Relaxed crystal structures

Ca3Ga3N5 (P-1), relaxed in PBEsol:
{"group": "P-1", "cell": {"a": 5.841, "b": 6.816, "c": 8.353, "alpha": 107.18, "beta": 106.22, "gamma": 95.1}, "sites": [["Ca", "2i", 0.1534, 0.1397, 0.1954], ["Ca", "2i", 0.1659, 0.367, 0.8825], ["Ca", "2i", 0.3161, 0.9128, 0.6056], ["Ga", "2i", 0.2141, 0.4447, 0.5645], ["Ga", "2i", 0.3598, 0.6353, 0.2834], ["Ga", "2i", 0.4048, 0.8121, 0.9688], ["N", "2i", 0.1014, 0.5689, 0.3817], ["N", "2i", 0.2082, 0.7327, 0.0945], ["N", "2i", 0.2569, 0.0288, 0.8861], ["N", "2i", 0.3527, 0.1961, 0.5077], ["N", "2i", 0.4753, 0.6016, 0.7851]]}
